Relaxed structures from a DFT study of As on P's site at the coherent twin boundary on (111) in InP (F-43m)

They can include metastable forms and reference structures, such as a clean host or a free molecule. Learned potentials proposed many of the starting structures, and made any amorphous part.

A guest at one site (AsIn120P119), relaxed in r2SCAN:
240
Lattice="12.5304 -7.2345 0 0 14.4689 0 0 0 34.1194" pbc="T T T"
P 6.266 -3.617 2.548
P 10.443 -3.617 2.548
P 0.001 0 2.548
P 4.177 0 2.548
P 8.354 0 2.547
P 2.089 3.618 2.548
P 6.266 3.618 2.548
P 10.443 3.618 2.548
P 0.001 7.235 2.548
P 4.177 7.235 2.547
P 8.354 7.235 2.548
P 2.089 10.852 2.548
In 8.354 -4.822 3.399
In 2.089 -1.205 3.4
In 6.266 -1.205 3.399
In 10.442 -1.205 3.399
In 0.001 2.412 3.4
In 4.178 2.412 3.399
In 8.354 2.411 3.399
In 2.09 6.029 3.399
In 6.265 6.029 3.399
In 10.443 6.029 3.4
In 0.001 9.646 3.399
In 4.177 9.646 3.399
P 8.354 -4.822 5.956
P 2.09 -1.206 5.956
P 6.267 -1.205 5.955
P 10.442 -1.204 5.955
P 0.001 2.412 5.956
P 4.178 2.412 5.956
P 8.354 2.41 5.955
P 2.09 6.03 5.955
P 6.265 6.03 5.955
P 10.442 6.029 5.956
P 0.001 9.646 5.956
P 4.178 9.645 5.955
In 10.442 -6.028 6.812
In 4.18 -2.412 6.808
In 8.355 -2.411 6.813
In 2.09 1.207 6.812
In 6.266 1.206 6.813
In 10.443 1.207 6.813
In 0.001 4.826 6.808
In 4.177 4.823 6.813
In 8.352 4.822 6.808
In 2.089 8.441 6.813
In 6.266 8.44 6.813
In 0.001 12.057 6.812
P 10.442 -6.028 9.376
P 4.183 -2.415 9.372
P 8.355 -2.411 9.378
P 2.089 1.206 9.376
P 6.265 1.205 9.378
P 10.442 1.207 9.378
P 0 4.83 9.372
P 4.176 4.823 9.378
P 8.349 4.82 9.372
P 2.089 8.441 9.378
P 6.266 8.439 9.378
P 0 12.057 9.376
In 8.354 -4.823 10.229
In 2.095 -1.209 10.218
In 6.266 -1.206 10.229
In 10.442 -1.205 10.229
In 0 2.419 10.218
In 4.177 2.411 10.229
In 8.353 2.411 10.229
In 2.088 6.03 10.229
In 6.265 6.028 10.229
In 10.436 6.025 10.218
In 0 9.647 10.229
In 4.178 9.646 10.229
P 8.353 -4.822 12.787
P 2.099 -1.211 12.773
P 6.266 -1.206 12.787
P 10.442 -1.206 12.787
P 0 2.423 12.772
P 4.178 2.412 12.787
P 8.354 2.412 12.787
P 2.088 6.029 12.787
P 6.266 6.028 12.787
P 10.432 6.023 12.773
P 0 9.645 12.787
P 4.177 9.646 12.787
In 6.265 -3.617 13.641
In 10.441 -3.618 13.639
In 0 0 13.577
In 4.178 0.002 13.639
In 8.354 0 13.638
In 2.09 3.617 13.639
In 6.266 3.618 13.641
In 10.443 3.616 13.639
In 0 7.233 13.641
In 4.177 7.234 13.638
In 8.353 7.236 13.639
In 2.087 10.85 13.639
P 6.263 -3.616 16.199
P 10.433 -3.603 16.198
As 0 0 16.198
P 4.194 0 16.198
P 8.354 0 16.196
P 2.097 3.632 16.198
P 6.268 3.618 16.199
P 10.433 3.602 16.198
P 0 7.231 16.199
P 4.177 7.234 16.196
P 8.337 7.234 16.198
P 2.097 10.837 16.198
In 10.393 -6 17.073
In 4.175 -2.411 17.054
In 8.346 -2.405 17.053
In 2.138 1.234 17.073
In 6.275 1.209 17.053
In 10.44 1.195 17.053
In 0 4.821 17.054
In 4.184 4.83 17.053
In 8.355 4.824 17.054
In 2.09 8.43 17.053
In 6.255 8.443 17.053
In 0 12 17.073
P 10.433 -6.024 19.626
P 4.177 -2.412 19.611
P 8.351 -2.411 19.612
P 2.097 1.211 19.626
P 6.267 1.207 19.611
P 10.442 1.203 19.612
P 0 4.823 19.611
P 4.179 4.823 19.611
P 8.353 4.823 19.611
P 2.087 8.438 19.611
P 6.263 8.442 19.611
P 0 12.047 19.626
In 8.346 -4.819 20.474
In 2.089 -1.207 20.463
In 6.264 -1.204 20.464
In 10.44 -1.208 20.464
In -0.001 2.413 20.463
In 4.184 2.415 20.474
In 8.355 2.411 20.464
In 2.089 6.027 20.464
In 6.265 6.03 20.464
In 10.44 6.028 20.463
In 0 9.637 20.474
In 4.174 9.645 20.464
P 8.35 -4.821 23.029
P 2.088 -1.206 23.021
P 6.264 -1.205 23.021
P 10.441 -1.207 23.021
P 0 2.411 23.021
P 4.18 2.413 23.028
P 8.354 2.411 23.021
P 2.088 6.028 23.021
P 6.265 6.029 23.021
P 10.441 6.028 23.021
P 0 9.641 23.029
P 4.175 9.646 23.021
In 6.261 -3.616 23.881
In 10.442 -3.618 23.879
In -0.001 0 23.877
In 4.176 0 23.879
In 8.353 0 23.878
In 2.088 3.617 23.879
In 6.268 3.619 23.881
In 10.442 3.617 23.879
In -0.001 7.23 23.881
In 4.176 7.234 23.878
In 8.353 7.234 23.879
In 2.088 10.851 23.879
P 6.264 -3.617 26.445
P 10.442 -3.617 26.443
P 0 0 26.442
P 4.177 0 26.443
P 8.354 0 26.442
P 2.088 3.617 26.443
P 6.266 3.618 26.445
P 10.442 3.617 26.443
P 0 7.233 26.445
P 4.177 7.234 26.442
P 8.354 7.234 26.443
P 2.088 10.852 26.443
In 8.353 -4.823 27.293
In 2.088 -1.206 27.293
In 6.265 -1.205 27.294
In 10.441 -1.206 27.294
In 0 2.411 27.293
In 4.177 2.412 27.293
In 8.354 2.411 27.294
In 2.089 6.028 27.294
In 6.265 6.029 27.294
In 10.442 6.029 27.293
In 0 9.646 27.293
In 4.176 9.646 27.294
P 8.354 -4.823 29.85
P 4.177 2.412 29.85
P 0 9.646 29.85
P 2.088 -1.206 29.85
P 6.265 -1.205 29.851
P 10.442 -1.206 29.851
P 0 2.411 29.85
P 8.354 2.411 29.851
P 2.089 6.029 29.851
P 6.265 6.029 29.851
P 10.442 6.029 29.85
P 4.177 9.646 29.851
In 10.442 -6.028 30.701
In 4.177 -2.411 30.701
In 8.354 -2.412 30.701
In 2.089 1.206 30.701
In 6.265 1.206 30.701
In 10.443 1.206 30.701
In 0 4.823 30.701
In 4.177 4.823 30.701
In 8.354 4.823 30.701
In 2.088 8.44 30.701
In 6.266 8.441 30.701
In 0 12.057 30.701
P 10.442 -6.028 33.259
P 4.177 -2.411 33.259
P 8.354 -2.412 33.259
P 2.089 1.206 33.259
P 6.265 1.206 33.259
P 10.443 1.206 33.259
P 0 4.823 33.259
P 4.177 4.823 33.259
P 8.354 4.823 33.259
P 2.088 8.441 33.259
P 6.266 8.441 33.259
P 0 12.058 33.259
In 6.266 -3.617 34.11
In 10.443 -3.617 34.11
In 0 0 34.11
In 4.177 0 34.11
In 8.354 0 34.109
In 2.089 3.617 34.11
In 6.266 3.618 34.11
In 10.443 3.618 34.11
In 0 7.235 34.11
In 4.177 7.235 34.109
In 8.354 7.235 34.11
In 2.089 10.852 34.11
